Relaxed crystal structures

Na5CuO2Te (P4/mmm), relaxed in r2SCAN:
{"group": "P4/mmm", "cell": {"a": 4.699, "c": 8.319}, "sites": [["Na", "1a", 0, 0, 0], ["Na", "4i", 0, 0.5, 0.2581], ["Cu", "1b", 0, 0, 0.5], ["O", "2g", 0, 0, 0.2857], ["Te", "1c", 0.5, 0.5, 0]]}

Na3Cu3OTe2 (P31m), relaxed in r2SCAN:
{"group": "P31m", "cell": {"a": 6.703, "c": 4.722}, "sites": [["Na", "3c", 0.677, 0, 0.52], ["Cu", "3c", 0.249, 0, 0.0664], ["O", "1a", 0, 0, 0.2786], ["Te", "2b", "1/3", "2/3", -0.0004]]}

Na5CuOTe2 (P4mm), relaxed in r2SCAN:
{"group": "P4mm", "cell": {"a": 5.011, "c": 10.056}, "sites": [["O", "1a", 0, 0, 0], ["Cu", "1a", 0, 0, 0.1766], ["Te", "1a", 0, 0, 0.4142], ["Na", "1a", 0, 0, 0.7857], ["Na", "2c", 0.5, 0, 0.9975], ["Na", "2c", 0.5, 0, 0.5588], ["Te", "1b", 0.5, 0.5, 0.7727]]}

Na3Cu3O2Te (R-3m), relaxed in r2SCAN:
{"group": "R-3m", "cell": {"a": 6.143, "c": 14.542}, "sites": [["Te", "3a", 0, 0, 0], ["Cu", "9e", 0.5, 0, 0], ["Na", "9d", 0.5, 0, 0.5], ["O", "6c", 0, 0, 0.2769]]}

Na3Cu3O2S (R-3m), relaxed in r2SCAN:
{"group": "R-3m", "cell": {"a": 6.077, "c": 13.547}, "sites": [["S", "3a", 0, 0, 0], ["Cu", "9e", 0.5, 0, 0], ["Na", "9d", 0.5, 0, 0.5], ["O", "6c", 0, 0, 0.2797]]}

Na4Cu2OTe2 (I4/mmm), relaxed in r2SCAN:
{"group": "I4/mmm", "cell": {"a": 5.184, "c": 23.003}, "sites": [["O", "2a", 0, 0, 0], ["Na", "4c", 0, 0.5, 0], ["Na", "4d", 0, 0.5, 0.25], ["Cu", "4e", 0, 0, 0.0784], ["Te", "4e", 0, 0, 0.1802]]}

Na5CuPoO2 (P4/mmm), relaxed in r2SCAN:
{"group": "P4/mmm", "cell": {"a": 4.743, "c": 8.387}, "sites": [["Na", "1a", 0, 0, 0], ["Na", "4i", 0, 0.5, 0.2625], ["Cu", "1b", 0, 0, 0.5], ["O", "2g", 0, 0, 0.2875], ["Po", "1c", 0.5, 0.5, 0]]}

Na3CuOTe (I4mm), relaxed in r2SCAN:
{"group": "I4mm", "cell": {"a": 4.693, "c": 12.974}, "sites": [["O", "2a", 0, 0, 0], ["Cu", "2a", 0, 0, 0.1377], ["Te", "2a", 0, 0, 0.323], ["Na", "2a", 0, 0, 0.817], ["Na", "4b", 0, 0.5, 0.9865]]}

Na5CuO2Te (P4/mmm), relaxed in PBEsol:
{"group": "P4/mmm", "cell": {"a": 4.696, "c": 8.318}, "sites": [["Na", "1a", 0, 0, 0], ["Na", "4i", 0, 0.5, 0.2587], ["Cu", "1b", 0, 0, 0.5], ["O", "2g", 0, 0, 0.2858], ["Te", "1c", 0.5, 0.5, 0]]}
